Relaxed surfaces of SmRh3B (Pm-3m)

Miller indices refer to the conventional cell with roughly a = 4.2 Å. A slab's termination, or an adsorbate's site, needn't be the most stable one. Unless it was free, the lattice is the bulk crystal's, which may come from another functional.

A (100) slab (2 B, 6 Rh and 2 Sm atoms), relaxed in RPBE with the first 5 atoms held:
10
Lattice="4.2608 0 0 0 4.2608 0 0 0 21.8512" pbc="T T F"
Sm 0 0 6.547
Rh 2.13 2.13 6.598
Rh 2.13 0 8.61
Rh 0 2.13 8.61
B 2.13 2.13 8.61
Sm 0 0 10.784
Rh 2.13 2.13 10.758
Rh 2.13 0 12.781
Rh 0 2.13 12.781
B 2.13 2.13 12.913

A (100) slab (2 B, 6 Rh and 2 Sm atoms), relaxed in RPBE with the first 5 atoms held:
10
Lattice="4.2608 0 0 0 4.2608 0 0 0 21.8512" pbc="T T F"
B 2.13 2.13 6.456
Rh 2.13 0 6.597
Rh 0 2.13 6.597
Sm 0 0 8.61
Rh 2.13 2.13 8.61
B 2.13 2.13 10.724
Rh 2.13 0 10.81
Rh 0 2.13 10.81
Rh 2.13 2.13 12.761
Sm 0 0 12.857

A (100) slab with CO added as an adsorbate (4 B, 1 C, 1 O, 12 Rh and 4 Sm atoms), relaxed in RPBE with the first 10 atoms held:
22
Lattice="4.2608 4.2608 0 -4.2608 4.2608 0 0 0 21.8512" pbc="T T F"
B -2.13 2.13 6.456
B 2.13 2.13 6.456
Rh 0 2.13 6.597
Rh -2.13 4.261 6.597
Rh 2.13 4.261 6.597
Rh 0 6.391 6.597
Sm 0 0 8.61
Rh -2.13 2.13 8.61
Rh 2.13 2.13 8.61
Sm 0 4.261 8.61
B -2.134 2.134 10.702
B 2.126 2.134 10.698
Rh -0.026 2.131 10.84
Rh -2.132 4.24 10.841
Rh 2.129 4.286 10.84
Rh 0.02 6.392 10.841
Rh 2.129 2.132 12.704
Sm -0.003 0.003 12.941
Rh -2.133 2.133 12.919
Sm -0.002 4.262 12.941
C 2.124 6.397 14.787
O 2.119 6.401 15.968
